Relaxed crystal structures

V7S13 (P-3), relaxed in r2SCAN:
{"group": "P-3", "cell": {"a": 11.985, "c": 5.813}, "sites": [["V", "1a", 0, 0, 0], ["V", "1b", 0, 0, 0.5], ["V", "6g", 0.2445, 0.9139, 0.0075], ["V", "6g", 0.5276, 0.1414, 0.0074], ["S", "6g", 0.1289, 0.1804, 0.2367], ["S", "6g", 0.3575, 0.1021, 0.2389], ["S", "6g", 0.4381, 0.4103, 0.2529], ["S", "6g", 0.2073, 0.4911, 0.2456], ["S", "2d", "2/3", "1/3", 0.2156]]}

V5S9 (C2), relaxed in r2SCAN:
{"group": "C2", "cell": {"a": 12.786, "b": 10.022, "c": 8.146, "beta": 107.79}, "sites": [["V", "2a", 0, 0, 0], ["V", "2a", 0, 0.3084, 0], ["V", "2a", 0, 0.6769, 0], ["V", "2b", 0, 0.5057, 0.5], ["V", "4c", 0.1564, 0.853, 0.3226], ["V", "4c", 0.1585, 0.1659, 0.3094], ["V", "4c", 0.1761, 0.4867, 0.3336], ["S", "4c", 0.0213, 0.4968, 0.8086], ["S", "4c", 0.0304, 0.8365, 0.809], ["S", "4c", 0.0316, 0.1637, 0.806], ["S", "4c", 0.1352, 0.0032, 0.5211], ["S", "4c", 0.1441, 0.3325, 0.5266], ["S", "4c", 0.1463, 0.6658, 0.5189], ["S", "4c", 0.187, 0.6684, 0.1441], ["S", "4c", 0.1929, 0.3302, 0.1312], ["S", "4c", 0.1939, 0.0015, 0.1332]]}

V7S12 (C2/m), relaxed in r2SCAN:
{"group": "C2/m", "cell": {"a": 28.788, "b": 3.417, "c": 8.514, "beta": 104.39}, "sites": [["V", "2a", 0, 0, 0], ["V", "4i", 0.5936, 0, -0.0092], ["V", "4i", 0.1874, 0, 0.9806], ["V", "4i", 0.227, 0, 0.3517], ["S", "4i", 0.3033, 0, 0.5089], ["S", "4i", 0.9486, 0, 0.1757], ["S", "4i", 0.5455, 0, 0.169], ["S", "4i", 0.1426, 0, 0.1637], ["S", "4i", 0.743, 0, 0.155], ["S", "4i", 0.3514, 0, 0.186]]}

V9S16 (C2/m), relaxed in r2SCAN:
{"group": "C2/m", "cell": {"a": 39.985, "b": 3.395, "c": 8.513, "beta": 105.08}, "sites": [["V", "2a", 0, 0, 0], ["V", "4i", 0.5684, 0, 0.9924], ["V", "4i", 0.1365, 0, 0.9843], ["V", "4i", 0.7046, 0, 0.9773], ["V", "4i", 0.7333, 0, 0.3507], ["S", "4i", 0.7885, 0, 0.5102], ["S", "4i", 0.9639, 0, 0.1768], ["S", "4i", 0.5334, 0, 0.1697], ["S", "4i", 0.1027, 0, 0.1628], ["S", "4i", 0.6725, 0, 0.159], ["S", "4i", 0.2449, 0, 0.1544], ["S", "4i", 0.8235, 0, 0.1911], ["S", "4i", 0.3939, 0, 0.1828]]}

V11S20 (C2/m), relaxed in r2SCAN:
{"group": "C2/m", "cell": {"a": 51.383, "b": 3.35, "c": 8.538, "beta": 105.71}, "sites": [["V", "2a", 0, 0, 0], ["V", "4i", 0.5539, 0, 0.9907], ["V", "4i", 0.1078, 0, 0.985], ["V", "4i", 0.6611, 0, 0.9787], ["V", "4i", 0.2145, 0, 0.976], ["V", "4i", 0.2369, 0, 0.3501], ["S", "4i", 0.2802, 0, 0.5108], ["S", "4i", 0.5264, 0, 0.1691], ["S", "4i", 0.0806, 0, 0.1614], ["S", "4i", 0.6348, 0, 0.1565], ["S", "4i", 0.1894, 0, 0.156], ["S", "4i", 0.7462, 0, 0.154], ["S", "4i", 0.3078, 0, 0.1951], ["S", "4i", 0.8629, 0, 0.19], ["S", "4i", 0.4176, 0, 0.185], ["S", "4i", 0.9722, 0, 0.178]]}

V13S24 (C2/m), relaxed in r2SCAN:
{"group": "C2/m", "cell": {"a": 62.648, "b": 3.325, "c": 8.533, "beta": 106.48}, "sites": [["V", "2a", 0, 0, 0], ["V", "4i", 0.5444, 0, 0.9906], ["V", "4i", 0.0888, 0, 0.9815], ["V", "4i", 0.6334, 0, 0.9766], ["V", "4i", 0.1774, 0, 0.9743], ["V", "4i", 0.721, 0, 0.9736], ["V", "4i", 0.7392, 0, 0.3511], ["S", "4i", 0.775, 0, 0.511], ["S", "4i", 0.5221, 0, 0.1699], ["S", "4i", 0.0666, 0, 0.1605], ["S", "4i", 0.611, 0, 0.1532], ["S", "4i", 0.1555, 0, 0.1506], ["S", "4i", 0.7004, 0, 0.1525], ["S", "4i", 0.2469, 0, 0.1534], ["S", "4i", 0.7976, 0, 0.2009], ["S", "4i", 0.3428, 0, 0.1968], ["S", "4i", 0.888, 0, 0.1945], ["S", "4i", 0.4329, 0, 0.1884], ["S", "4i", 0.9775, 0, 0.1794]]}

V13S24 (P-31m), relaxed in r2SCAN:
{"group": "P-31m", "cell": {"a": 11.523, "c": 5.801}, "sites": [["V", "1a", 0, 0, 0], ["V", "1b", 0, 0, 0.5], ["V", "6i", 0.1779, 0.8221, 0], ["V", "3f", 0.5, 0, 0], ["V", "2c", "1/3", "2/3", 0], ["S", "6k", 0.8325, 0, 0.2375], ["S", "6k", 0.3335, 0, 0.2346], ["S", "12l", 0.5027, 0.3346, 0.2483]]}

V13S24 (C2/m), relaxed in r2SCAN:
{"group": "C2/m", "cell": {"a": 11.53, "b": 6.693, "c": 17.246, "beta": 91.06}, "sites": [["V", "2a", 0, 0, 0], ["V", "4i", 0.2568, 0, 0.9931], ["V", "8j", 0.2409, 0.2724, 0.1812], ["V", "4i", 0.2478, 0, 0.3376], ["V", "4i", 0.7489, 0, 0.3412], ["V", "4f", 0.25, 0.25, 0.5], ["S", "4i", 0.1417, 0, 0.1094], ["S", "4i", 0.6205, 0, 0.1148], ["S", "8j", 0.1218, 0.2527, 0.2815], ["S", "4i", 0.1269, 0, 0.4444], ["S", "4i", 0.6263, 0, 0.4451], ["S", "8j", 0.1294, 0.2514, 0.6085], ["S", "4i", 0.1274, 0, 0.7707], ["S", "4i", 0.6409, 0, 0.7755], ["S", "8j", 0.1293, 0.2441, 0.9408]]}

V5S9 (P-1), relaxed in r2SCAN:
{"group": "P-1", "cell": {"a": 6.676, "b": 6.74, "c": 25.992, "alpha": 86.1, "beta": 88.92, "gamma": 59.18}, "sites": [["V", "2i", -0.0016, 0.9457, 0.2229], ["V", "2i", 0.4974, 0.7515, -0.0024], ["V", "2i", 0.5133, 0.9424, 0.1044], ["V", "2i", 0.506, 0.4907, 0.1035], ["V", "2i", 0.5167, 0.7028, 0.2175], ["V", "2i", 0.4811, 0.1874, 0.2281], ["V", "2i", 0.4822, 0.9519, 0.3411], ["V", "2i", 0.4914, 0.4019, 0.3429], ["V", "2i", 0.4988, 0.6396, 0.4453], ["V", "2i", 0.5002, 0.1407, 0.4484], ["S", "2i", 0.247, 0.8599, 0.071], ["S", "2i", 0.2719, 0.3455, 0.0745], ["S", "2i", 0.2485, 0.0758, 0.1833], ["S", "2i", 0.2647, 0.58, 0.1846], ["S", "2i", 0.2847, 0.7895, 0.2952], ["S", "2i", 0.2389, 0.3123, 0.2994], ["S", "2i", 0.2477, 0.0298, 0.4093], ["S", "2i", 0.2462, 0.5254, 0.4092], ["S", "2i", 0.256, 0.7425, 0.5173], ["S", "2i", 0.2549, 0.2455, 0.5182], ["S", "2i", 0.25, 0.9679, 0.6255], ["S", "2i", 0.276, 0.4531, 0.6286], ["S", "2i", 0.2674, 0.6889, 0.739], ["S", "2i", 0.2512, 0.1845, 0.7376], ["S", "2i", 0.2865, 0.8981, 0.8497], ["S", "2i", 0.2412, 0.4195, 0.8537], ["S", "2i", 0.2497, 0.6326, 0.9635], ["S", "2i", 0.2493, 0.1405, 0.9639]]}

V5S9 (P-3m1), relaxed in r2SCAN:
{"group": "P-3m1", "cell": {"a": 10.018, "c": 5.783}, "sites": [["V", "1a", 0, 0, 0], ["V", "1b", 0, 0, 0.5], ["V", "6g", 0.3514, 0, 0], ["V", "2d", "1/3", "2/3", -0.0065], ["S", "6i", 0.1113, 0.8887, 0.2393], ["S", "6i", 0.4442, 0.5558, 0.2524], ["S", "6i", 0.778, 0.222, 0.2346]]}
